Relaxed point defects in LiNbSSe (P63mc)

Each is one defect in a periodic cell, named by the atoms that it adds and removes. Nearby atoms may have rearranged, and its site needn't be the most stable one. Unless it was free, the lattice is the bulk crystal's, which may come from another functional.

One interstitial Nb atom (Li18Nb19S18Se18, charge +2, atomic moments summing to 2.6 μB), loosely relaxed in r2SCAN+rVV10:
73
Lattice="10.2849 0 0 5.1425 8.907 0 0 0 13.2586" pbc="T T T"
Li 10.175 0.021 0.003
Nb 3.046 0.118 0.043
Li 8.527 3.006 0.02
Li 11.935 3.03 0.015
Li 5.142 3.059 0.004
Li 6.76 5.893 0.008
Li 13.688 5.948 0.023
Li 7.189 0.255 0.143
Li 10.221 5.572 0.139
S 10.235 1.995 1.528
S 10.23 7.939 1.51
S 6.793 2.037 1.566
S 3.419 2.066 1.565
S 5.072 4.971 1.582
S 8.473 4.969 1.56
S 11.967 4.972 1.565
S 6.748 7.891 1.644
S 13.664 7.91 1.574
Nb 1.664 1.015 3.112
Nb 5.098 1.026 3.114
Nb 8.522 1.018 3.104
Nb 3.365 4 3.143
Nb 6.797 3.989 3.132
Nb 10.229 3.984 3.1
Nb 5.057 6.935 3.149
Nb 8.51 6.944 3.122
Nb 11.941 6.949 3.121
Se 3.372 1.994 4.819
Se 6.808 1.996 4.815
Se 10.234 2.004 4.798
Se 8.524 4.966 4.816
Se 11.922 4.973 4.823
Se 6.793 7.938 4.831
Se 10.22 7.946 4.805
Se 13.633 7.952 4.828
Se 5.084 4.956 4.851
Li 6.799 0.02 6.644
Li 10.23 0.027 6.637
Li 8.514 3 6.63
Li 11.949 3.005 6.639
Li 6.821 5.966 6.648
Li 10.239 5.978 6.64
Li 13.665 5.968 6.632
Li 3.373 0.03 6.657
Li 5.098 2.984 6.652
S 1.659 1.035 8.126
S 5.115 1.021 8.143
S 8.524 1.033 8.133
S 3.397 3.995 8.129
S 10.229 4.001 8.136
S 5.107 6.952 8.129
S 8.544 6.958 8.148
S 11.971 6.953 8.136
S 6.823 3.997 8.151
Nb 3.385 2.018 9.671
Nb 6.82 2.016 9.702
Nb 10.217 2.028 9.691
Nb 5.1 4.978 9.703
Nb 8.527 4.977 9.71
Nb 11.96 4.955 9.683
Nb 6.807 7.946 9.669
Nb 10.262 7.943 9.684
Nb 13.692 7.955 9.681
Se 1.656 1.04 11.333
Se 8.534 1.025 11.396
Se 5.093 1.058 11.421
Se 3.388 3.979 11.4
Se 6.817 3.993 11.41
Se 10.248 3.994 11.403
Se 12.049 6.909 11.369
Se 5.117 6.971 11.397
Se 8.512 6.972 11.427
Li 10.384 7.91 12.516

One interstitial Nb atom (Li18Nb19S18Se18, charge -2, atomic moments summing to 0.8 μB), loosely relaxed in r2SCAN+rVV10:
73
Lattice="10.2849 0 0 5.1425 8.907 0 0 0 13.2586" pbc="T T T"
Li 0.095 0.062 0.042
Li 8.581 2.976 0.033
Li 12.1 3.185 0.031
Li 6.863 5.95 0.034
Li 10.347 5.981 0.02
Li 8.796 8.891 0.034
Li 13.764 6.068 0.118
Li 12.13 8.884 0.116
S 6.681 2.058 1.234
S 5.125 4.756 1.234
S 10.457 2.109 1.337
S 7.042 8.002 1.334
S 3.445 1.993 1.438
S 8.643 4.993 1.408
S 12.06 5.088 1.558
S 10.431 7.904 1.561
S 13.908 8.029 1.641
Nb 8.497 1.492 2.732
Nb 5.53 6.61 2.74
Nb 6.86 3.963 2.94
Nb 1.801 1.041 3.018
Nb 5.172 1.063 3.015
Nb 3.503 3.955 3.016
Nb 10.298 3.972 2.998
Nb 8.575 6.936 2.999
Nb 12.226 7.063 3.226
Nb 14.668 8.469 3.956
Se 6.892 2.04 4.698
Se 5.211 4.944 4.705
Se 12.009 4.89 4.727
Se 8.591 4.959 4.732
Se 10.236 7.956 4.724
Se 3.467 2.004 4.761
Se 10.302 1.973 4.782
Se 6.855 7.935 4.79
Se 13.252 7.665 5.69
Li 10.366 5.985 6.531
Li 6.642 0.313 6.647
Li 5.157 2.979 6.56
Li 8.58 2.979 6.585
Li 11.976 2.962 6.591
Li 6.872 5.94 6.585
Li 8.552 8.886 6.588
Li 3.595 5.615 6.652
Li 15.344 8.855 6.799
S 6.83 3.942 8.14
S 10.269 3.953 8.144
S 8.556 6.917 8.146
S 1.695 0.98 8.152
S 5.081 0.985 8.187
S 8.537 0.998 8.193
S 3.392 3.911 8.188
S 5.134 6.894 8.19
S 11.922 6.88 8.274
Nb 3.384 1.953 9.735
Nb 6.827 1.971 9.727
Nb 10.26 1.969 9.724
Nb 5.122 4.925 9.724
Nb 8.549 4.933 9.702
Nb 11.955 4.923 9.749
Nb 6.835 7.898 9.724
Nb 10.241 7.889 9.749
Nb 13.674 7.893 9.729
Se 1.689 0.974 11.419
Se 5.126 0.965 11.417
Se 8.552 0.98 11.425
Se 10.249 3.947 11.426
Se 3.401 3.958 11.416
Se 6.855 3.961 11.4
Se 5.124 6.918 11.424
Se 8.543 6.903 11.426
Se 11.986 6.921 11.46
Li 5.036 2.906 13.031

One interstitial Nb atom (Li18Nb19S18Se18, charge -4, atomic moments summing to 0.8 μB), loosely relaxed in r2SCAN+rVV10:
73
Lattice="10.2849 0 0 5.1425 8.907 0 0 0 13.2586" pbc="T T T"
Li 0.109 0.075 0.048
Li 8.579 2.969 0.066
Li 12.101 3.229 0.092
Li 6.852 5.954 0.064
Li 10.348 5.983 0.063
Li 8.836 8.875 0.097
Li 13.748 6.087 0.161
Li 12.129 8.865 0.161
S 6.672 2.056 1.214
S 5.111 4.749 1.215
S 10.447 2.104 1.32
S 7.032 8.005 1.312
S 3.439 1.99 1.436
S 8.626 4.984 1.405
S 12.048 5.122 1.581
S 10.448 7.877 1.582
S 13.937 8.054 1.601
Nb 8.47 1.491 2.737
Nb 5.518 6.591 2.737
Nb 6.854 3.964 2.93
Nb 1.783 1.037 3.026
Nb 5.182 1.06 3.007
Nb 3.506 3.962 3.012
Nb 10.259 3.95 3.002
Nb 8.53 6.916 2.999
Nb 12.345 7.144 3.267
Nb 14.724 8.502 3.919
Se 6.874 2.045 4.713
Se 5.202 4.932 4.716
Se 11.99 4.914 4.728
Se 8.578 4.956 4.744
Se 10.241 7.931 4.723
Se 3.467 2.004 4.753
Se 10.291 1.989 4.819
Se 6.854 7.921 4.824
Se 13.314 7.701 5.7
Li 5.156 2.973 6.532
Li 11.979 2.974 6.545
Li 10.368 5.989 6.494
Li 8.569 8.884 6.537
Li 6.616 0.268 6.621
Li 8.577 2.972 6.563
Li 3.548 5.612 6.627
Li 6.866 5.941 6.558
Li 15.357 8.852 6.758
S 1.694 0.973 8.144
S 6.829 3.935 8.136
S 10.266 3.956 8.136
S 8.557 6.912 8.133
S 5.085 0.98 8.18
S 8.54 0.996 8.187
S 3.394 3.907 8.18
S 5.136 6.891 8.189
S 11.926 6.876 8.263
Nb 3.382 1.947 9.726
Nb 6.839 1.956 9.724
Nb 10.256 1.976 9.722
Nb 5.12 4.925 9.72
Nb 8.551 4.945 9.703
Nb 11.949 4.916 9.744
Nb 6.847 7.884 9.724
Nb 10.234 7.878 9.744
Nb 13.68 7.901 9.725
Se 1.69 0.972 11.411
Se 5.122 0.959 11.414
Se 8.557 0.98 11.437
Se 3.397 3.95 11.411
Se 6.856 3.957 11.407
Se 10.248 3.955 11.437
Se 5.121 6.918 11.428
Se 8.55 6.904 11.44
Se 11.988 6.918 11.465
Li 5.021 2.895 13.043

One interstitial Nb atom (Li18Nb19S18Se18, charge +4, atomic moments summing to 0.9 μB), loosely relaxed in r2SCAN+rVV10:
73
Lattice="10.2849 0 0 5.1425 8.907 0 0 0 13.2586" pbc="T T T"
Li 7.198 0.308 0.09
Li 10.177 5.511 0.072
Nb 3.149 0.179 0.246
S 10.203 2.013 1.51
S 6.771 2.06 1.546
S 3.363 2.165 1.543
S 8.459 4.977 1.54
S 10.253 7.94 1.497
S 5.061 4.989 1.575
S 11.936 4.997 1.552
S 6.717 7.87 1.58
S 13.636 7.925 1.566
Nb 1.68 1.001 3.03
Nb 5.048 1.015 3.045
Nb 8.494 1.042 3.078
Nb 3.349 4.042 3.118
Nb 6.788 4.008 3.112
Nb 10.206 3.996 3.078
Nb 5.042 6.942 3.122
Nb 8.496 6.949 3.085
Nb 11.933 6.944 3.115
Se 10.227 2.001 4.74
Se 3.348 1.993 4.779
Se 6.765 2.001 4.768
Se 5.073 4.97 4.83
Se 8.509 4.985 4.794
Se 11.899 4.968 4.816
Se 6.787 7.954 4.79
Se 10.187 7.958 4.78
Se 13.622 7.97 4.805
Li 8.515 2.993 6.633
Li 3.381 0.021 6.693
Li 6.806 0.02 6.683
Li 10.247 0.02 6.677
Li 5.108 2.967 6.682
Li 11.953 2.979 6.683
Li 6.84 5.955 6.685
Li 10.235 5.966 6.689
Li 13.678 5.959 6.687
S 8.546 1.033 8.149
S 3.413 3.969 8.146
S 11.976 6.947 8.148
S 1.685 1.01 8.179
S 5.12 1.005 8.179
S 6.84 3.978 8.168
S 10.233 3.971 8.153
S 5.139 6.949 8.155
S 8.545 6.956 8.187
Nb 3.4 2.001 9.714
Nb 6.831 1.996 9.723
Nb 10.25 2.003 9.723
Nb 11.97 4.938 9.685
Nb 5.115 4.967 9.715
Nb 8.539 4.974 9.725
Nb 6.829 7.939 9.729
Nb 10.268 7.928 9.713
Nb 13.707 7.952 9.685
Se 8.552 1.014 11.398
Se 3.402 3.981 11.41
Se 6.835 3.981 11.406
Se 10.259 3.983 11.396
Se 12.074 6.891 11.361
Se 5.117 6.957 11.412
Se 1.709 1.031 11.45
Se 5.095 1.038 11.479
Se 8.527 6.979 11.509
Li 10.441 7.866 12.522
Li 10.159 0.03 13.213
Li 8.511 3.007 13.22
Li 5.17 3.113 13.194
Li 11.871 3.078 13.193
Li 6.743 5.848 13.194
Li 13.675 5.959 13.252

One interstitial Se atom (Li18Nb18S18Se19, charge +2), loosely relaxed in r2SCAN+rVV10:
73
Lattice="10.2849 0 0 5.1425 8.907 0 0 0 13.2586" pbc="T T T"
Li 6.919 5.881 0.003
Se 14.365 8.82 1.207
S 13.357 6.951 1.354
S 3.425 2.013 1.531
S 5.194 4.88 1.525
S 6.815 2.086 1.574
S 10.342 2.226 1.635
S 11.849 4.842 1.632
S 8.568 4.984 1.624
S 6.998 7.927 1.556
S 10.24 7.944 1.572
Nb 5.154 6.939 2.952
Nb 5.132 1.041 3.112
Nb 1.749 1.066 3.12
Nb 3.413 3.952 3.111
Nb 8.518 1.279 3.178
Nb 6.833 4.024 3.152
Nb 11.807 6.891 3.166
Nb 8.572 6.962 3.162
Nb 10.226 4.038 3.266
Se 13.665 7.991 4.637
Se 3.424 2.013 4.82
Se 5.065 5.044 4.77
Se 6.761 7.96 4.757
Se 10.303 2.009 4.898
Se 6.761 2.063 4.889
Se 8.477 5.028 4.92
Se 12.016 4.964 4.894
Se 10.225 8 4.878
Li 12.033 8.896 6.649
Li 3.405 0.02 6.707
Li 5.12 2.993 6.733
Li 8.556 2.987 6.688
Li 11.982 2.987 6.727
Li 6.814 5.977 6.707
Li 10.266 5.969 6.688
Li 13.707 6.004 6.67
Li 15.379 8.892 6.656
S 1.691 0.992 8.12
S 5.171 0.98 8.119
S 8.565 1.001 8.136
S 3.421 3.988 8.12
S 6.858 3.984 8.144
S 10.265 3.987 8.146
S 11.997 6.944 8.146
S 5.128 6.949 8.153
S 8.559 6.943 8.152
Nb 3.447 1.971 9.637
Nb 6.857 1.995 9.687
Nb 10.265 2 9.687
Nb 5.135 4.947 9.688
Nb 8.557 4.966 9.709
Nb 11.979 4.958 9.693
Nb 6.852 7.934 9.696
Nb 10.281 7.92 9.698
Nb 13.692 7.937 9.71
Se 1.759 1.07 11.344
Se 3.42 3.899 11.345
Se 5.147 1.009 11.382
Se 8.562 1.031 11.391
Se 6.856 3.971 11.407
Se 10.283 3.98 11.408
Se 5.142 6.921 11.378
Se 11.988 6.938 11.413
Se 8.57 6.952 11.42
Li 3.684 5.642 12.881
Li 5.847 8.618 12.896
Li 3.539 0.05 13.209
Li 6.76 0.041 13.206
Li 5.158 2.94 13.184
Li 1.724 2.98 13.181
Li 8.573 3.019 13.225
Li 10.278 5.958 13.245

One interstitial Se atom (Li18Nb18S18Se19, charge -2), loosely relaxed in r2SCAN+rVV10:
73
Lattice="10.2849 0 0 5.1425 8.907 0 0 0 13.2586" pbc="T T T"
Li 6.879 0.017 0.021
Li 2.201 3.251 0.01
Li 3.464 5.997 0.022
Li 5.419 3.126 0.114
Li 10.22 5.915 0.11
Li 8.655 2.804 0.215
Li 6.787 6.059 0.194
S 10.749 2.418 1.111
S 7.448 8.088 1.112
S 3.679 2.12 1.5
S 8.501 4.903 1.507
S 6.881 1.883 1.602
S 5.068 5.028 1.603
S 11.963 5.005 1.657
S 13.191 7.63 1.698
S 10.303 7.872 1.654
Se 15.33 8.871 1.884
Nb 1.916 1.114 2.834
Nb 10.245 3.945 3.03
Nb 8.532 6.902 3.03
Nb 6.811 3.937 3.106
Nb 5.129 0.989 3.175
Nb 3.417 3.953 3.172
Nb 8.247 0.623 3.298
Nb 11.765 6.802 3.339
Nb 4.654 6.851 3.296
Se 10.216 1.841 4.589
Se 6.698 7.927 4.587
Se 3.355 1.942 4.834
Se 8.5 4.909 4.781
Se 6.772 2.018 4.928
Se 11.859 4.735 4.92
Se 5.127 4.865 4.92
Se 10.023 7.904 4.922
Se 13.417 7.75 5.143
Li 15.385 8.886 6.447
Li 8.635 2.935 6.521
Li 6.862 6.009 6.524
Li 6.746 0.053 6.642
Li 11.873 2.837 6.58
Li 5.096 2.944 6.639
Li 3.417 5.823 6.649
Li 10.277 5.937 6.604
Li 8.398 8.876 6.584
S 1.72 0.993 8.137
S 5.156 0.992 8.129
S 8.612 0.992 8.13
S 3.434 3.963 8.128
S 6.89 3.973 8.114
S 10.295 3.957 8.131
S 8.575 6.939 8.133
S 5.167 6.957 8.131
S 12 6.926 8.155
Nb 3.464 1.996 9.663
Nb 6.894 1.996 9.67
Nb 10.303 1.993 9.702
Nb 5.177 4.959 9.667
Nb 8.585 4.955 9.681
Nb 12.001 4.951 9.691
Nb 6.881 7.924 9.703
Nb 10.295 7.915 9.691
Nb 13.722 7.918 9.693
Se 1.808 1.051 11.348
Se 5.211 1.026 11.359
Se 8.589 1.005 11.406
Se 3.492 3.994 11.356
Se 6.891 3.976 11.387
Se 10.296 3.992 11.384
Se 5.163 6.918 11.397
Se 8.605 6.922 11.385
Se 12.013 6.934 11.409
Li 0.304 0.058 12.862
Li 3.814 0.32 13.209

One interstitial Se atom (Li18Nb18S18Se19, charge -1, atomic moments summing to 0.8 μB), loosely relaxed in r2SCAN+rVV10:
73
Lattice="10.2849 0 0 5.1425 8.907 0 0 0 13.2586" pbc="T T T"
Li 6.876 0.023 0
Li 5.348 3.05 0.027
Li 10.24 5.91 0.087
Li 6.82 6.01 0.11
Li 8.642 2.851 0.153
S 10.752 2.448 1.102
S 7.34 8.022 1.203
S 3.654 2.079 1.491
S 8.507 4.906 1.525
S 5.075 4.973 1.547
S 6.85 1.904 1.596
S 11.962 4.991 1.652
S 13.198 7.634 1.688
S 10.281 7.873 1.65
Se 10.105 0.142 1.918
Nb 1.902 1.13 2.866
Nb 10.242 3.951 3.05
Nb 6.798 3.943 3.106
Nb 8.531 6.894 3.059
Nb 5.112 0.989 3.177
Nb 3.417 3.937 3.156
Nb 4.748 6.807 3.191
Nb 8.181 0.688 3.309
Nb 11.771 6.796 3.321
Se 10.187 1.859 4.614
Se 6.694 7.928 4.585
Se 3.35 1.945 4.843
Se 8.496 4.907 4.795
Se 11.877 4.744 4.909
Se 5.113 4.883 4.895
Se 10.048 7.904 4.924
Se 6.735 2.036 4.95
Se 13.487 7.727 5.065
Li 10.281 0.001 6.504
Li 6.795 0.031 6.645
Li 8.631 2.943 6.561
Li 11.902 2.867 6.611
Li 10.286 5.936 6.619
Li 6.864 5.999 6.554
Li 8.45 8.887 6.617
Li 5.093 2.965 6.66
Li 3.42 5.852 6.695
S 1.727 0.996 8.142
S 5.167 0.993 8.134
S 8.614 0.994 8.136
S 3.442 3.967 8.131
S 6.899 3.973 8.12
S 10.302 3.963 8.137
S 8.583 6.943 8.139
S 5.176 6.961 8.134
S 12.008 6.937 8.151
Nb 3.47 1.995 9.668
Nb 6.898 1.995 9.679
Nb 10.308 1.996 9.707
Nb 5.189 4.962 9.667
Nb 8.595 4.96 9.685
Nb 12.01 4.958 9.689
Nb 6.886 7.927 9.708
Nb 10.303 7.922 9.695
Nb 13.73 7.922 9.697
Se 1.808 1.049 11.359
Se 5.206 1.025 11.376
Se 8.597 1.003 11.415
Se 3.501 3.999 11.352
Se 6.901 3.977 11.392
Se 10.305 3.996 11.387
Se 5.17 6.918 11.4
Se 8.613 6.929 11.394
Se 12.02 6.936 11.41
Li 0.296 0.045 12.886
Li 3.735 0.181 13.195
Li 2.199 3.212 13.208
Li 3.467 5.981 13.248

One interstitial S atom (Li18Nb18S19Se18, charge +2), loosely relaxed in r2SCAN+rVV10:
73
Lattice="10.2849 0 0 5.1425 8.907 0 0 0 13.2586" pbc="T T T"
S 13.346 7.046 1.359
S 14.365 8.761 1.395
S 3.431 2.01 1.522
S 5.18 4.887 1.513
S 6.968 7.942 1.52
S 6.826 2.059 1.558
S 10.325 2.191 1.616
S 11.884 4.864 1.605
S 8.561 4.981 1.597
S 10.233 7.943 1.561
Nb 5.147 6.946 2.944
Nb 5.131 1.033 3.104
Nb 1.749 1.063 3.105
Nb 3.418 3.949 3.105
Nb 6.832 4.013 3.13
Nb 8.557 6.965 3.135
Nb 8.512 1.269 3.179
Nb 10.236 4.032 3.225
Nb 11.8 6.894 3.165
Se 6.759 7.955 4.743
Se 13.66 7.981 4.654
Se 3.423 2.006 4.808
Se 5.071 5.036 4.758
Se 10.307 2.015 4.878
Se 6.758 2.062 4.882
Se 8.486 5.017 4.884
Se 12.01 4.955 4.873
Se 10.207 7.99 4.866
Li 3.417 0.014 6.714
Li 5.132 2.982 6.728
Li 8.564 2.984 6.688
Li 11.996 2.984 6.725
Li 6.831 5.96 6.698
Li 10.277 5.959 6.682
Li 13.719 5.991 6.665
Li 12.041 8.893 6.651
Li 15.39 8.891 6.654
S 1.709 0.995 8.122
S 5.19 0.988 8.123
S 8.584 1.002 8.146
S 3.441 3.991 8.121
S 6.872 3.981 8.149
S 10.284 3.982 8.146
S 8.576 6.94 8.147
S 12.017 6.945 8.143
S 5.145 6.95 8.154
Nb 3.461 1.974 9.642
Nb 6.877 1.993 9.699
Nb 10.286 1.997 9.694
Nb 5.153 4.954 9.695
Nb 8.575 4.963 9.709
Nb 11.999 4.958 9.692
Nb 6.868 7.93 9.696
Nb 10.297 7.921 9.694
Nb 13.712 7.931 9.715
Se 3.441 3.908 11.349
Se 5.164 1.007 11.386
Se 8.59 1.02 11.419
Se 1.784 1.054 11.353
Se 6.876 3.977 11.412
Se 10.304 3.982 11.41
Se 5.169 6.937 11.4
Se 12.004 6.94 11.411
Se 8.592 6.951 11.41
Li 3.634 5.665 12.898
Li 5.561 8.836 12.916
Li 3.495 0.03 13.194
Li 6.799 0.058 13.208
Li 5.171 2.946 13.183
Li 1.73 2.976 13.181
Li 8.577 3.014 13.222
Li 6.892 5.928 13.243
Li 10.269 5.959 13.237

One interstitial S atom (Li18Nb18S19Se18, charge -2), loosely relaxed in r2SCAN+rVV10:
73
Lattice="10.2849 0 0 5.1425 8.907 0 0 0 13.2586" pbc="T T T"
Li 10.296 0.045 0.054
Li 10.306 5.952 0.086
S 3.543 2.04 1.41
S 6.782 2.04 1.415
S 5.153 4.849 1.417
S 10.291 2.355 1.459
S 8.562 4.947 1.489
S 7.19 7.731 1.469
S 13.42 7.759 1.461
S 12.008 4.95 1.565
S 10.277 7.919 1.578
S 0.041 0.02 2.434
Nb 1.991 1.138 3.03
Nb 8.362 1.114 3.011
Nb 5.149 6.684 3.011
Nb 5.145 1.077 3.086
Nb 3.497 3.911 3.085
Nb 6.858 3.959 3.095
Nb 10.203 4.129 3.134
Nb 8.668 6.767 3.149
Nb 11.929 6.89 3.144
Se 10.272 2.02 4.738
Se 13.694 7.901 4.734
Se 6.881 7.877 4.751
Se 3.475 2.009 4.887
Se 6.838 2 4.859
Se 5.143 4.915 4.858
Se 8.515 4.909 4.944
Se 12.028 4.92 4.865
Se 10.278 7.961 4.869
Li 0.015 0.002 6.501
Li 11.935 2.953 6.608
Li 10.288 5.94 6.618
Li 6.859 5.985 6.648
Li 13.686 5.969 6.601
Li 8.526 8.86 6.6
Li 12.012 8.869 6.598
Li 8.617 2.935 6.65
Li 5.141 2.968 6.664
S 1.701 0.981 8.141
S 5.137 0.988 8.136
S 8.574 0.972 8.133
S 3.422 3.96 8.134
S 6.855 3.957 8.141
S 10.283 3.964 8.132
S 5.131 6.937 8.143
S 8.569 6.932 8.132
S 12.001 6.931 8.138
Nb 3.416 1.975 9.695
Nb 6.858 1.961 9.696
Nb 10.266 1.989 9.701
Nb 11.985 4.94 9.688
Nb 5.13 4.955 9.694
Nb 8.578 4.962 9.689
Nb 6.856 7.897 9.708
Nb 10.271 7.912 9.689
Nb 13.711 7.92 9.708
Se 1.71 0.992 11.415
Se 5.14 0.988 11.396
Se 8.575 0.992 11.422
Se 3.422 3.964 11.392
Se 6.865 3.966 11.394
Se 10.284 3.982 11.403
Se 5.137 6.937 11.428
Se 8.591 6.929 11.406
Se 11.988 6.924 11.399
Li 5.156 2.973 13.103
Li 3.48 0.004 13.24
Li 6.788 0.007 13.241
Li 1.761 3.011 13.237
Li 8.542 3.017 13.192
Li 3.404 5.889 13.236
Li 6.868 5.908 13.193

One interstitial S atom (Li18Nb18S19Se18, charge -4), loosely relaxed in r2SCAN+rVV10:
73
Lattice="10.2849 0 0 5.1425 8.907 0 0 0 13.2586" pbc="T T T"
Li 11.951 3.029 0.018
Li 13.63 5.928 0.013
Li 6.849 0.046 0.104
Li 10.266 0.014 0.144
Li 8.56 2.971 0.079
Li 6.861 5.986 0.119
Li 10.307 5.954 0.055
Li 8.52 8.885 0.117
S 6.547 2.227 1.089
S 10.304 2.042 1.405
S 13.679 7.84 1.395
S 3.357 1.987 1.475
S 5.095 5.012 1.47
S 8.585 4.976 1.459
S 11.969 4.952 1.521
S 10.28 7.923 1.455
S 6.822 7.936 1.592
Nb 8.173 1.199 2.581
Nb 5.256 1.079 2.931
Nb 6.825 3.918 2.966
Nb 10.264 3.895 3.076
Nb 3.453 3.961 3.063
Nb 8.608 6.936 3.068
Nb 12.039 6.972 3.07
Nb 1.778 1.1 3.202
Nb 5.083 6.812 3.206
S 9.914 0.228 3.747
Se 6.978 1.934 4.706
Se 11.959 4.958 4.691
Se 3.587 1.976 4.765
Se 5.206 4.811 4.816
Se 8.569 4.93 4.77
Se 10.301 7.937 4.769
Se 7.028 7.823 4.913
Se 10.695 2.353 5.212
Se 13.568 7.384 5.179
Li 10.107 0.09 6.15
Li 8.62 2.908 6.491
Li 10.327 5.919 6.524
Li 12.061 8.892 6.511
Li 5.269 2.88 6.558
Li 6.881 5.911 6.62
Li 8.609 8.895 6.61
Li 3.452 5.716 6.802
Li 1.911 3 6.867
S 5.176 0.967 8.139
S 6.89 3.946 8.147
S 1.726 0.947 8.155
S 8.595 0.976 8.156
S 3.501 3.917 8.207
S 10.285 3.977 8.164
S 5.179 6.932 8.155
S 8.597 6.91 8.157
S 11.987 6.925 8.164
Nb 3.446 1.922 9.719
Nb 6.868 1.975 9.716
Nb 10.305 1.974 9.705
Nb 8.583 4.939 9.72
Nb 5.19 4.954 9.72
Nb 11.998 4.956 9.705
Nb 6.873 7.904 9.718
Nb 10.297 7.908 9.72
Nb 13.724 7.893 9.705
Se 1.724 0.979 11.426
Se 5.164 0.978 11.418
Se 8.595 0.984 11.408
Se 3.433 3.961 11.391
Se 6.884 3.969 11.413
Se 10.309 3.96 11.416
Se 5.167 6.932 11.425
Se 8.588 6.926 11.441
Se 12.012 6.927 11.421
Li 4.824 3.108 13.217

One interstitial S atom (Li18Nb18S19Se18, charge +1, atomic moments summing to 0.8 μB), loosely relaxed in r2SCAN+rVV10:
73
Lattice="10.2849 0 0 5.1425 8.907 0 0 0 13.2586" pbc="T T T"
Li 8.581 3 0.002
Li 6.895 5.941 0.035
Li 10.279 5.962 0.01
S 13.278 7.058 1.264
S 14.328 8.766 1.291
S 3.431 2.015 1.543
S 5.163 4.912 1.533
S 6.951 7.965 1.542
S 6.839 2.055 1.573
S 10.334 2.18 1.623
S 11.883 4.857 1.615
S 8.559 4.982 1.6
S 10.232 7.932 1.578
Nb 5.116 6.99 2.948
Nb 5.139 1.027 3.115
Nb 1.74 1.067 3.129
Nb 3.406 3.964 3.124
Nb 6.828 4.015 3.137
Nb 8.552 6.97 3.147
Nb 8.561 1.242 3.178
Nb 10.24 4.027 3.234
Nb 11.831 6.866 3.174
Se 13.666 7.975 4.66
Se 3.432 2.009 4.825
Se 5.086 5.052 4.766
Se 6.762 7.946 4.759
Se 10.309 2.02 4.902
Se 6.775 2.054 4.869
Se 12 4.948 4.904
Se 8.484 5.014 4.888
Se 10.219 7.981 4.869
Li 13.722 5.994 6.637
Li 12.033 8.9 6.621
Li 15.393 8.891 6.63
Li 3.41 0.014 6.673
Li 5.133 3 6.685
Li 8.561 2.985 6.661
Li 11.999 2.986 6.706
Li 6.825 5.968 6.67
Li 10.275 5.96 6.66
S 1.711 0.993 8.12
S 5.183 0.989 8.115
S 8.58 1 8.134
S 3.443 3.989 8.121
S 6.868 3.983 8.144
S 10.279 3.981 8.142
S 5.144 6.948 8.15
S 8.571 6.939 8.142
S 12.013 6.944 8.133
Nb 3.462 1.972 9.642
Nb 6.871 1.994 9.69
Nb 10.284 1.997 9.687
Nb 5.154 4.952 9.693
Nb 8.573 4.963 9.706
Nb 11.996 4.957 9.683
Nb 6.868 7.929 9.693
Nb 10.291 7.922 9.686
Nb 13.71 7.933 9.705
Se 1.784 1.054 11.348
Se 3.435 3.904 11.348
Se 5.167 1.001 11.388
Se 8.583 1.024 11.397
Se 6.872 3.974 11.413
Se 10.301 3.977 11.408
Se 5.165 6.937 11.394
Se 11.994 6.936 11.388
Se 8.588 6.95 11.412
Li 3.674 5.647 12.905
Li 5.598 8.824 12.919
Li 3.501 0.039 13.241
Li 5.172 2.947 13.233
Li 1.739 2.977 13.218
Li 6.82 0.042 13.256

One interstitial S atom (Li18Nb18S19Se18, charge -1, atomic moments summing to 0.8 μB), loosely relaxed in r2SCAN+rVV10:
73
Lattice="10.2849 0 0 5.1425 8.907 0 0 0 13.2586" pbc="T T T"
Li 10.292 0.037 0.042
Li 10.302 5.952 0.076
S 3.537 2.04 1.422
S 6.773 2.039 1.422
S 5.15 4.844 1.422
S 10.293 2.347 1.457
S 8.576 4.952 1.53
S 7.185 7.741 1.467
S 13.412 7.754 1.464
S 11.999 4.953 1.57
S 10.281 7.917 1.579
S 0.026 0.012 2.418
Nb 1.969 1.132 3.019
Nb 8.357 1.117 3.01
Nb 5.149 6.679 3.009
Nb 5.147 1.062 3.092
Nb 3.485 3.928 3.089
Nb 6.841 3.95 3.094
Nb 10.246 4.095 3.141
Nb 8.666 6.819 3.149
Nb 11.929 6.889 3.148
Se 10.274 2.004 4.733
Se 6.872 7.887 4.743
Se 13.694 7.901 4.732
Se 3.467 2.004 4.872
Se 6.834 2.003 4.857
Se 5.146 4.91 4.855
Se 8.526 4.915 4.907
Se 12.031 4.92 4.864
Se 10.28 7.962 4.866
Li 0.01 0.001 6.512
Li 8.617 2.941 6.647
Li 11.937 2.951 6.615
Li 10.286 5.94 6.618
Li 6.861 5.986 6.644
Li 13.692 5.972 6.612
Li 8.525 8.862 6.609
Li 12.018 8.872 6.609
Li 5.139 2.967 6.671
S 1.704 0.985 8.143
S 5.14 0.989 8.139
S 8.577 0.977 8.141
S 3.424 3.962 8.139
S 6.857 3.96 8.143
S 10.285 3.96 8.139
S 5.135 6.939 8.145
S 8.569 6.931 8.139
S 12.001 6.931 8.139
Nb 3.417 1.974 9.695
Nb 6.859 1.968 9.696
Nb 10.274 1.978 9.706
Nb 11.989 4.946 9.689
Nb 5.134 4.955 9.695
Nb 8.573 4.953 9.691
Nb 6.85 7.909 9.708
Nb 10.277 7.912 9.689
Nb 13.709 7.916 9.708
Se 1.715 0.993 11.415
Se 5.143 0.988 11.393
Se 8.575 0.991 11.42
Se 3.425 3.966 11.391
Se 6.863 3.966 11.39
Se 10.287 3.978 11.398
Se 5.141 6.936 11.423
Se 8.587 6.927 11.399
Se 11.988 6.924 11.399
Li 5.15 2.971 13.098
Li 3.484 0.008 13.229
Li 6.792 0.01 13.233
Li 1.761 3.013 13.228
Li 8.541 3.019 13.196
Li 3.406 5.89 13.23
Li 6.873 5.903 13.198
